Relaxed point defects in ScTc4As2 (P42/mnm)

Each is one defect in a periodic cell, named by the atoms that it adds and removes. Nearby atoms may have rearranged, and its site needn't be the most stable one. Unless it was free, the lattice is the bulk crystal's, which may come from another functional.

One interstitial He atom (As8HeSc4Tc16), relaxed in r2SCAN with the lattice free:
29
Lattice="-0.0004 0.0004 -8.1918 -7.3914 -0.0479 20.4791 0.0478 7.3914 20.4791" pbc="T T T"
As -1.44 1.56 2.067
Tc -2.957 1.16 4.098
Tc -1.04 3.077 4.098
As -1.516 1.636 6.179
Tc -2.979 1.15 8.249
Tc -1.03 3.099 8.249
Tc -4.77 0.64 10.283
Tc -0.521 4.89 10.283
He -3.615 3.734 13.198
Tc -4.771 0.702 14.375
Tc -0.583 4.89 14.375
Sc -3.609 3.729 15.014
Sc -7.331 0.011 16.463
As -5.234 2.108 16.475
As -1.989 5.353 16.475
Tc -6.702 2.572 18.475
Sc -3.612 3.731 18.466
Tc -2.453 6.821 18.475
Sc -7.331 0.011 20.448
As -5.211 2.132 20.475
As -2.013 5.33 20.475
Tc -6.64 2.571 22.566
Tc -2.452 6.759 22.566
Tc -6.191 4.362 24.632
Tc -4.243 6.311 24.632
As -5.783 5.903 26.641
Tc -6.184 4.386 28.673
Tc -4.267 6.303 28.673
As -5.706 5.826 30.755
